Relaxed structures from a DFT study of gaseous WI; name: tungsten monoiodide

They can include metastable forms and fragments. An ion may have rearranged or come apart. Learned potentials proposed many of the starting structures.

The neutral form of WI (1 I and 1 W atoms, sextet), relaxed in ωB97X-D3(BJ):
2
pbc="F F F"
W 1.283 0.043 0.152
I -1.283 -0.043 -0.152

The cation of WI (1 I and 1 W atoms, charge +1, quintet), relaxed in ωB97X-D3(BJ):
2
pbc="F F F"
W 1.225 0.025 0.149
I -1.225 -0.025 -0.149

The anion of WI (1 I and 1 W atoms, charge -1, quintet), relaxed in ωB97X-D3(BJ):
2
pbc="F F F"
W 1.339 0.042 0.119
I -1.339 -0.042 -0.119
